Relaxed structures: Mo(110) on SrF2(110) (fluorite structure)

The metal film is strained to fit the substrate, and the learned potential PET-MAD placed it. DFT then relaxed the substrate's upper half and the film's two nearest planes, with the rest of the film rigid.

The interface (40 F, 52 Mo and 20 Sr atoms), relaxed in r2SCAN+rVV10:
112
Lattice="4.0753 5.7633 0 -12.2258 5.7633 0 0 0 28.8837" pbc="T T F"
F -2.037 1.361 5.502
F -6.113 4.409 5.5
F -2.037 4.409 5.5
F 2.038 4.409 5.5
F -10.187 7.124 5.502
F -6.112 7.124 5.502
F -2.037 7.124 5.502
F -6.113 10.173 5.5
Sr -0.001 0.003 5.627
Sr -8.151 5.767 5.627
Sr -4.076 5.767 5.627
Sr -0.001 5.767 5.627
F -0.001 1.444 7.546
Sr -6.116 2.885 7.473
Sr -2.04 2.885 7.473
Sr 2.035 2.885 7.473
F -8.151 4.322 7.543
F -4.076 4.322 7.543
F -0.001 4.322 7.543
F -8.151 7.207 7.546
F -4.076 7.207 7.546
F -0.001 7.207 7.546
Sr -6.116 8.648 7.473
F -8.151 10.085 7.543
Sr 0 0 9.581
F -2.038 1.441 9.581
F -6.113 4.322 9.581
F -2.038 4.322 9.581
F 2.038 4.322 9.581
Sr -8.151 5.763 9.581
Sr -4.075 5.763 9.581
Sr 0 5.763 9.581
F -10.188 7.204 9.581
F -6.113 7.204 9.581
F -2.038 7.204 9.581
F -6.113 10.086 9.581
Sr -2.029 2.916 11.629
F -8.091 4.289 11.618
F -0.01 4.306 11.558
F 0.1 7.214 11.627
Sr -10.192 8.634 11.638
Sr -2.053 8.585 11.619
Sr -6.125 8.66 11.567
F -8.135 10.049 11.552
F -0.122 1.415 11.661
F -4.187 4.329 11.732
F -8.04 7.146 11.689
F -4.158 7.174 11.685
F 2.044 4.487 13.444
F -10.235 7.056 13.442
F -1.944 7.082 13.435
F -1.96 4.33 13.582
Sr -8.327 5.648 13.641
Sr 0.03 5.723 13.585
F -6.168 9.947 13.564
Sr -8.127 11.453 13.607
Sr -3.873 5.766 13.681
F -1.999 1.452 14.355
F -6.132 6.456 14.384
F -6.905 3.78 14.456
Mo -1.925 1.795 16.518
Mo -6.932 3.61 16.541
Mo -6.272 6.324 16.627
Mo 0.892 2.243 16.776
Mo -4.11 4.027 16.813
Mo -1.345 4.468 16.761
Mo 1.538 4.893 16.782
Mo -0.672 7.162 16.795
Mo -8.514 8.5 16.789
Mo -5.684 8.968 16.774
Mo -9.142 5.863 16.855
Mo -3.435 6.737 16.851
Mo -7.863 11.126 16.869
Mo -3.029 2.938 18.85
Mo -0.235 3.358 18.826
Mo -7.998 4.729 18.835
Mo -5.234 5.155 18.826
Mo 0.443 6.05 18.829
Mo -7.392 7.388 18.846
Mo -4.57 7.849 18.839
Mo -0.84 0.738 18.855
Mo 2.615 3.822 18.866
Mo -2.39 5.598 18.869
Mo -10.226 6.944 18.878
Mo -1.754 8.271 18.865
Mo -6.78 10.028 18.882
Mo -1.921 1.835 21.057
Mo 0.9 2.278 21.057
Mo -6.937 3.608 21.057
Mo -4.116 4.051 21.057
Mo -1.294 4.495 21.057
Mo 1.527 4.938 21.057
Mo -9.131 5.825 21.057
Mo -6.31 6.268 21.057
Mo -3.489 6.711 21.057
Mo -0.667 7.155 21.057
Mo -8.504 8.485 21.057
Mo -5.683 8.928 21.057
Mo -7.877 11.145 21.057
Mo -0.824 0.726 23.28
Mo -3.018 2.943 23.28
Mo -0.197 3.386 23.28
Mo 2.624 3.83 23.28
Mo -8.034 4.716 23.28
Mo -5.213 5.16 23.28
Mo -2.391 5.603 23.28
Mo 0.43 6.046 23.28
Mo -10.228 6.933 23.28
Mo -7.407 7.376 23.28
Mo -4.586 7.82 23.28
Mo -1.764 8.263 23.28
Mo -6.78 10.036 23.28

The substrate's slab alone (40 F and 20 Sr atoms), relaxed in r2SCAN+rVV10:
60
Lattice="4.0753 5.7633 0 -12.2258 5.7633 0 0 0 28.8837" pbc="T T F"
F -2.037 1.361 5.502
F -6.113 4.409 5.5
F -2.037 4.409 5.5
F 2.038 4.409 5.5
F -10.187 7.124 5.502
F -6.112 7.124 5.502
F -2.037 7.124 5.502
F -6.113 10.173 5.5
Sr -0.001 0.003 5.627
Sr -8.151 5.767 5.627
Sr -4.076 5.767 5.627
Sr -0.001 5.767 5.627
F -0.001 1.444 7.546
Sr -6.116 2.885 7.473
Sr -2.04 2.885 7.473
Sr 2.035 2.885 7.473
F -8.151 4.322 7.543
F -4.076 4.322 7.543
F -0.001 4.322 7.543
F -8.151 7.207 7.546
F -4.076 7.207 7.546
F -0.001 7.207 7.546
Sr -6.116 8.648 7.473
F -8.151 10.085 7.543
Sr 0 0 9.581
F -2.038 1.441 9.581
F -6.113 4.322 9.581
F -2.038 4.322 9.581
F 2.038 4.322 9.581
Sr -8.151 5.763 9.581
Sr -4.075 5.763 9.581
Sr 0 5.763 9.581
F -10.188 7.204 9.581
F -6.113 7.204 9.581
F -2.038 7.204 9.581
F -6.113 10.086 9.581
F 0.001 1.444 11.617
F -8.15 4.322 11.615
F -4.075 4.322 11.615
F 0 4.322 11.615
F -8.15 7.207 11.617
F -4.074 7.207 11.617
F 0.001 7.207 11.617
F -8.15 10.085 11.615
Sr -6.113 2.882 11.688
Sr -2.038 2.882 11.688
Sr 2.038 2.882 11.688
Sr -6.113 8.646 11.688
Sr -8.152 5.761 13.537
Sr -4.077 5.761 13.537
Sr -0.002 5.761 13.537
Sr 4.073 5.761 13.537
F -2.037 1.353 13.654
F -6.113 4.403 13.659
F -2.037 4.403 13.659
F 2.038 4.403 13.659
F -10.187 7.117 13.654
F -6.112 7.117 13.654
F -2.037 7.117 13.654
F -6.113 10.166 13.659

The strained film alone (52 Mo atoms), relaxed in r2SCAN+rVV10:
52
Lattice="4.0753 5.7633 0 -12.2258 5.7633 0 0 0 28.8837" pbc="T T F"
Mo -1.48 2.44 16.098
Mo 1.341 2.884 16.098
Mo -6.496 4.214 16.098
Mo -3.675 4.657 16.098
Mo -0.853 5.1 16.098
Mo 1.968 5.544 16.098
Mo -11.512 5.987 16.098
Mo -8.69 6.43 16.098
Mo -5.869 6.874 16.098
Mo -3.048 7.317 16.098
Mo -0.226 7.76 16.098
Mo -8.063 9.09 16.098
Mo -5.242 9.534 16.098
Mo -0.382 1.332 18.175
Mo -5.398 3.105 18.175
Mo -2.577 3.548 18.175
Mo 0.244 3.992 18.175
Mo 3.066 4.435 18.175
Mo -7.593 5.322 18.175
Mo -4.771 5.765 18.175
Mo -1.95 6.208 18.175
Mo 0.871 6.652 18.175
Mo -9.787 7.538 18.175
Mo -6.966 7.982 18.175
Mo -4.144 8.425 18.175
Mo -6.339 10.642 18.175
Mo -1.479 2.441 20.374
Mo 1.342 2.884 20.374
Mo -6.495 4.214 20.374
Mo -3.673 4.658 20.374
Mo -0.852 5.101 20.374
Mo 1.969 5.544 20.374
Mo -11.51 5.988 20.374
Mo -8.689 6.431 20.374
Mo -5.868 6.874 20.374
Mo -3.046 7.318 20.374
Mo -0.225 7.761 20.374
Mo -8.062 9.091 20.374
Mo -5.241 9.534 20.374
Mo -0.382 1.333 22.597
Mo -5.398 3.106 22.597
Mo -2.576 3.549 22.597
Mo 0.245 3.993 22.597
Mo 3.066 4.436 22.597
Mo -7.592 5.323 22.597
Mo -4.771 5.766 22.597
Mo -1.949 6.209 22.597
Mo 0.872 6.653 22.597
Mo -9.786 7.539 22.597
Mo -6.965 7.983 22.597
Mo -4.144 8.426 22.597
Mo -6.338 10.643 22.597
